Relaxed structures from a DFT study of WCl6 adsorbed on Si0.5Ge0.5(100)-(2×1), with one H on each dimer atom

They can include metastable forms and reference structures, such as a clean host or a free molecule. Learned potentials proposed many of the starting structures, and made any amorphous part.

A slab (Cl6Ge28H24Si28W), relaxed in r2SCAN+rVV10 with the first 32 atoms held:
87
Lattice="11.0667 0 0 0 11.0667 0 0 0 32" pbc="T T F"
H 3.598 0.842 5.015
H 9.121 0.841 5.006
H 4.704 1.916 5.021
H 10.257 1.954 5.036
H 0.807 3.582 5.037
H 6.372 3.599 5.017
H 1.93 4.685 5.029
H 7.483 4.721 5.046
H 9.133 6.326 5.044
H 3.584 6.371 5
H 4.724 7.489 5.036
H 10.237 7.505 5.044
H 0.831 9.102 5.049
H 6.342 9.119 5.042
H 1.928 10.234 5.017
H 7.467 10.225 5.018
Ge 2.767 0 5.959
Ge 8.3 0 5.959
Si 0 2.767 5.959
Ge 5.533 2.767 5.959
Ge 2.767 5.533 5.959
Si 8.3 5.533 5.959
Si 0 8.3 5.959
Si 5.533 8.3 5.959
Si 1.383 1.383 7.343
Ge 6.917 1.383 7.343
Si 4.15 4.15 7.343
Ge 9.683 4.15 7.343
Si 1.383 6.917 7.343
Si 6.917 6.917 7.343
Ge 4.15 9.683 7.343
Ge 9.683 9.683 7.343
Si 2.725 2.809 8.676
Si 0.053 5.513 8.705
Ge 5.531 5.534 8.722
Ge 2.753 8.276 8.743
Si 8.258 8.303 8.689
Si 5.55 11.046 8.716
Ge 11.063 0.046 8.76
Ge 8.332 2.74 8.787
Ge 4.118 1.385 9.986
Ge 9.667 6.9 9.987
Si 1.373 4.133 10.14
Si 6.932 4.164 10.06
Si 1.395 9.7 10.056
Si 9.717 1.401 10.231
Ge 4.157 6.914 10.226
Ge 6.904 9.664 10.171
Ge 5.538 2.771 11.366
Si 8.281 5.543 11.355
Ge 11.05 8.328 11.364
Si 2.768 11.056 11.354
Si 0.041 2.769 11.581
Ge 2.73 5.491 11.639
Si 5.533 8.301 11.643
Ge 8.34 11.059 11.634
Si 1.462 1.29 12.818
Ge 9.636 4.242 12.847
Si 6.989 6.835 12.839
Si 4.077 9.772 12.834
Ge 6.831 1.435 12.935
Si 9.778 9.611 12.914
Ge 4.237 4.065 12.971
Ge 1.276 6.996 12.951
Si 5 0.442 14.114
Si 6.089 5.072 14.126
Si 10.5 6.057 14.149
Ge 8.784 7.791 14.122
Ge 2.258 8.9 14.139
Si 0.501 10.607 14.073
Ge 3.262 2.155 14.159
Ge 7.792 3.318 14.162
H 5.358 0.019 15.498
Cl 2.754 5.532 15.517
H 5.795 5.503 15.52
H 10.788 5.642 15.549
H 8.349 8.164 15.546
H 0.151 11.026 15.462
H 2.815 2.453 15.594
H 8.207 2.97 15.599
H 2.676 8.604 15.584
Cl 4.423 7.161 17.745
Cl 1.184 3.899 17.807
Cl 4.438 3.907 17.767
W 2.804 5.53 17.831
Cl 1.17 7.155 17.841
Cl 2.851 5.527 20.111

A slab (Cl6Ge28H24Si28W), relaxed in r2SCAN+rVV10 with the first 32 atoms held:
87
Lattice="11.0667 0 0 0 11.0667 0 0 0 32" pbc="T T F"
H 3.598 0.842 5.015
H 9.121 0.841 5.006
H 4.704 1.916 5.021
H 10.257 1.954 5.036
H 0.807 3.582 5.037
H 6.372 3.599 5.017
H 1.93 4.685 5.029
H 7.483 4.721 5.046
H 9.133 6.326 5.044
H 3.584 6.371 5
H 4.724 7.489 5.036
H 10.237 7.505 5.044
H 0.831 9.102 5.049
H 6.342 9.119 5.042
H 1.928 10.234 5.017
H 7.467 10.225 5.018
Ge 2.767 0 5.959
Ge 8.3 0 5.959
Si 0 2.767 5.959
Ge 5.533 2.767 5.959
Ge 2.767 5.533 5.959
Si 8.3 5.533 5.959
Si 0 8.3 5.959
Si 5.533 8.3 5.959
Si 1.383 1.383 7.343
Ge 6.917 1.383 7.343
Si 4.15 4.15 7.343
Ge 9.683 4.15 7.343
Si 1.383 6.917 7.343
Si 6.917 6.917 7.343
Ge 4.15 9.683 7.343
Ge 9.683 9.683 7.343
Si 2.725 2.809 8.676
Si 0.053 5.513 8.705
Ge 5.531 5.534 8.722
Ge 2.753 8.275 8.743
Si 8.258 8.303 8.689
Si 5.55 11.046 8.716
Ge 11.063 0.046 8.76
Ge 8.333 2.74 8.788
Ge 4.118 1.385 9.986
Ge 9.667 6.9 9.987
Si 1.373 4.133 10.14
Si 6.932 4.164 10.061
Si 1.395 9.7 10.056
Si 9.717 1.401 10.231
Ge 4.157 6.914 10.227
Ge 6.904 9.664 10.171
Ge 5.538 2.772 11.366
Si 8.281 5.543 11.355
Ge 11.05 8.328 11.364
Si 2.769 11.056 11.355
Si 0.041 2.769 11.582
Ge 2.729 5.491 11.64
Si 5.533 8.301 11.643
Ge 8.34 11.059 11.634
Si 1.462 1.29 12.818
Ge 9.636 4.242 12.847
Si 6.988 6.835 12.84
Si 4.078 9.772 12.834
Ge 6.831 1.435 12.935
Si 9.778 9.611 12.914
Ge 4.237 4.065 12.972
Ge 1.275 6.997 12.95
Si 5 0.443 14.114
Si 6.09 5.072 14.126
Si 10.5 6.057 14.149
Ge 8.784 7.791 14.122
Ge 2.259 8.9 14.139
Si 0.502 10.607 14.073
Ge 3.262 2.156 14.16
Ge 7.792 3.317 14.163
H 5.358 0.021 15.5
Cl 2.751 5.534 15.516
H 5.795 5.502 15.52
H 10.788 5.642 15.549
H 8.35 8.166 15.546
H 0.152 11.027 15.462
H 2.814 2.453 15.594
H 8.208 2.97 15.6
H 2.676 8.604 15.584
Cl 1.173 3.896 17.799
Cl 4.429 3.898 17.763
W 2.796 5.524 17.83
Cl 1.165 7.15 17.844
Cl 4.417 7.153 17.752
Cl 2.841 5.51 20.111

A slab (Cl6Ge28H24Si28W), relaxed in r2SCAN+rVV10 with the first 32 atoms held:
87
Lattice="11.0667 0 0 0 11.0667 0 0 0 32" pbc="T T F"
H 3.598 0.842 5.015
H 9.121 0.841 5.006
H 4.704 1.916 5.021
H 10.257 1.954 5.036
H 0.807 3.582 5.037
H 6.372 3.599 5.017
H 1.93 4.685 5.029
H 7.483 4.721 5.046
H 9.133 6.326 5.044
H 3.584 6.371 5
H 4.724 7.489 5.036
H 10.237 7.505 5.044
H 0.831 9.102 5.049
H 6.342 9.119 5.042
H 1.928 10.234 5.017
H 7.467 10.225 5.018
Ge 2.767 0 5.959
Ge 8.3 0 5.959
Si 0 2.767 5.959
Ge 5.533 2.767 5.959
Ge 2.767 5.533 5.959
Si 8.3 5.533 5.959
Si 0 8.3 5.959
Si 5.533 8.3 5.959
Si 1.383 1.383 7.343
Ge 6.917 1.383 7.343
Si 4.15 4.15 7.343
Ge 9.683 4.15 7.343
Si 1.383 6.917 7.343
Si 6.917 6.917 7.343
Ge 4.15 9.683 7.343
Ge 9.683 9.683 7.343
Si 2.722 2.806 8.677
Si 0.05 5.509 8.706
Ge 5.534 5.534 8.721
Ge 2.753 8.279 8.744
Si 8.258 8.302 8.689
Si 5.548 11.047 8.717
Ge 11.065 0.048 8.762
Ge 8.336 2.741 8.79
Ge 4.114 1.382 9.986
Ge 9.664 6.897 9.987
Si 1.361 4.12 10.14
Si 6.936 4.165 10.059
Si 1.397 9.706 10.058
Si 9.723 1.404 10.235
Ge 4.161 6.918 10.22
Ge 6.909 9.668 10.169
Ge 5.536 2.775 11.358
Si 8.277 5.545 11.364
Ge 11.053 8.324 11.357
Si 2.766 11.06 11.368
Si 0.037 2.764 11.612
Ge 2.725 5.486 11.614
Si 5.538 8.306 11.639
Ge 8.347 11.063 11.636
Si 6.985 6.844 12.844
Si 4.086 9.771 12.836
Si 1.466 1.281 12.858
Ge 6.833 1.441 12.922
Ge 4.224 4.072 12.938
Ge 9.622 4.248 12.877
Ge 1.282 6.982 12.917
Si 9.786 9.609 12.906
Si 5.013 0.446 14.109
Si 6.048 5.088 14.111
Si 10.518 6.077 14.148
Ge 8.789 7.798 14.12
Ge 2.276 8.859 14.122
Si 0.517 10.563 14.087
Ge 3.289 2.171 14.161
Ge 7.748 3.331 14.173
H 5.376 0.03 15.495
H 5.695 5.501 15.501
H 8.364 8.177 15.546
H 0.159 10.904 15.491
H 2.939 2.539 15.606
Cl 0 2.779 15.57
H 8.088 2.96 15.621
H 10.877 5.741 15.552
H 2.676 8.508 15.563
Cl 1.594 1.102 17.847
Cl 9.411 1.129 17.789
W 11.048 2.742 17.886
Cl 1.62 4.356 17.868
Cl 9.434 4.381 17.877
Cl 11.031 2.703 20.167

A slab (Cl6Ge28H24Si28W), relaxed in r2SCAN+rVV10 with the first 32 atoms held:
87
Lattice="11.0667 0 0 0 11.0667 0 0 0 32" pbc="T T F"
H 3.598 0.842 5.015
H 9.121 0.841 5.006
H 4.704 1.916 5.021
H 10.257 1.954 5.036
H 0.807 3.582 5.037
H 6.372 3.599 5.017
H 1.93 4.685 5.029
H 7.483 4.721 5.046
H 9.133 6.326 5.044
H 3.584 6.371 5
H 4.724 7.489 5.036
H 10.237 7.505 5.044
H 0.831 9.102 5.049
H 6.342 9.119 5.042
H 1.928 10.234 5.017
H 7.467 10.225 5.018
Ge 2.767 0 5.959
Ge 8.3 0 5.959
Si 0 2.767 5.959
Ge 5.533 2.767 5.959
Ge 2.767 5.533 5.959
Si 8.3 5.533 5.959
Si 0 8.3 5.959
Si 5.533 8.3 5.959
Si 1.383 1.383 7.343
Ge 6.917 1.383 7.343
Si 4.15 4.15 7.343
Ge 9.683 4.15 7.343
Si 1.383 6.917 7.343
Si 6.917 6.917 7.343
Ge 4.15 9.683 7.343
Ge 9.683 9.683 7.343
Si 2.726 2.811 8.676
Si 0.058 5.514 8.702
Ge 5.531 5.531 8.73
Ge 2.76 8.266 8.747
Si 8.258 8.303 8.69
Si 5.55 11.051 8.716
Ge 0.004 0.04 8.755
Ge 8.309 2.75 8.774
Ge 4.134 1.406 9.987
Ge 9.675 6.901 9.981
Si 1.379 4.136 10.142
Si 6.924 4.16 10.08
Si 1.403 9.693 10.056
Si 9.685 1.392 10.182
Ge 4.157 6.901 10.247
Ge 6.897 9.664 10.17
Si 2.796 11.06 11.336
Ge 5.534 2.771 11.416
Si 8.287 5.551 11.35
Ge 0.004 8.309 11.368
Si 11.034 2.789 11.509
Ge 8.351 11.053 11.616
Ge 2.732 5.474 11.68
Si 5.528 8.31 11.65
Si 1.293 1.204 12.658
Si 7.011 6.857 12.829
Ge 6.879 1.437 12.946
Ge 9.639 4.256 12.853
Si 9.77 9.589 12.893
Si 4.077 9.798 12.854
Ge 4.282 4.1 13.036
Ge 1.293 6.995 12.971
H 2.164 2.069 13.576
Si 6.14 5.118 14.136
Ge 8.8 7.785 14.122
Ge 2.254 8.914 14.145
Si 0.466 10.583 14.063
Si 5.129 0.373 14.163
Ge 7.813 3.333 14.178
Si 10.526 6.056 14.163
Ge 3.635 2.31 14.662
H 0.127 0.019 15.424
H 5.853 5.567 15.523
H 8.359 8.175 15.538
H 5.555 10.903 15.488
H 8.243 2.985 15.61
H 10.825 5.655 15.564
H 2.645 8.639 15.6
Cl 1.475 3.001 16.058
Cl 2.949 5.8 16.107
Cl 4.558 3.104 16.791
W 2.577 4.206 17.75
Cl 0.664 5.21 18.501
Cl 2.419 2.38 19.078
Cl 3.798 5.412 19.27

A slab (Cl6Ge28H24Si28W), relaxed in r2SCAN+rVV10 with the first 32 atoms held:
87
Lattice="11.0667 0 0 0 11.0667 0 0 0 32" pbc="T T F"
H 3.598 0.842 5.015
H 9.121 0.841 5.006
H 4.704 1.916 5.021
H 10.257 1.954 5.036
H 0.807 3.582 5.037
H 6.372 3.599 5.017
H 1.93 4.685 5.029
H 7.483 4.721 5.046
H 9.133 6.326 5.044
H 3.584 6.371 5
H 4.724 7.489 5.036
H 10.237 7.505 5.044
H 0.831 9.102 5.049
H 6.342 9.119 5.042
H 1.928 10.234 5.017
H 7.467 10.225 5.018
Ge 2.767 0 5.959
Ge 8.3 0 5.959
Si 0 2.767 5.959
Ge 5.533 2.767 5.959
Ge 2.767 5.533 5.959
Si 8.3 5.533 5.959
Si 0 8.3 5.959
Si 5.533 8.3 5.959
Si 1.383 1.383 7.343
Ge 6.917 1.383 7.343
Si 4.15 4.15 7.343
Ge 9.683 4.15 7.343
Si 1.383 6.917 7.343
Si 6.917 6.917 7.343
Ge 4.15 9.683 7.343
Ge 9.683 9.683 7.343
Si 2.727 2.811 8.676
Si 0.059 5.514 8.7
Ge 5.532 5.529 8.732
Ge 2.76 8.264 8.742
Si 8.258 8.305 8.69
Si 5.55 11.054 8.716
Ge 0.002 0.041 8.757
Ge 8.309 2.75 8.776
Ge 4.13 1.403 9.992
Ge 9.676 6.901 9.976
Si 1.4 9.685 10.048
Si 1.377 4.133 10.14
Si 6.922 4.158 10.084
Si 9.683 1.394 10.188
Ge 4.159 6.905 10.245
Ge 6.899 9.67 10.171
Si 8.293 5.551 11.344
Si 2.787 11.047 11.328
Ge 5.526 2.771 11.426
Ge 0.003 8.309 11.366
Si 11.039 2.785 11.513
Si 5.533 8.314 11.647
Ge 8.348 11.057 11.629
Ge 2.719 5.488 11.674
Si 1.319 1.217 12.663
Ge 9.643 4.258 12.849
Si 7.034 6.877 12.816
Si 9.79 9.604 12.894
Si 4.066 9.787 12.852
Ge 6.874 1.446 12.967
Ge 4.309 4.165 13.027
Ge 1.286 6.999 12.975
H 2.284 2.095 13.437
Si 6.172 5.157 14.144
Ge 8.818 7.798 14.121
Si 0.488 10.595 14.074
Si 5.132 0.338 14.178
Ge 7.821 3.349 14.187
Si 10.528 6.053 14.169
Ge 2.256 8.903 14.159
Ge 3.766 2.358 14.659
H 0.117 0.003 15.434
H 5.881 5.63 15.519
H 8.357 8.183 15.532
H 5.544 10.883 15.511
H 8.256 3.003 15.616
H 10.827 5.641 15.566
H 2.658 8.609 15.606
Cl 2.917 5.607 15.891
Cl 1.758 2.642 15.974
Cl 4.847 3.067 16.631
W 2.752 4.104 17.692
Cl 0.75 4.926 18.413
Cl 2.802 2.249 19.003
Cl 3.894 5.475 19.107
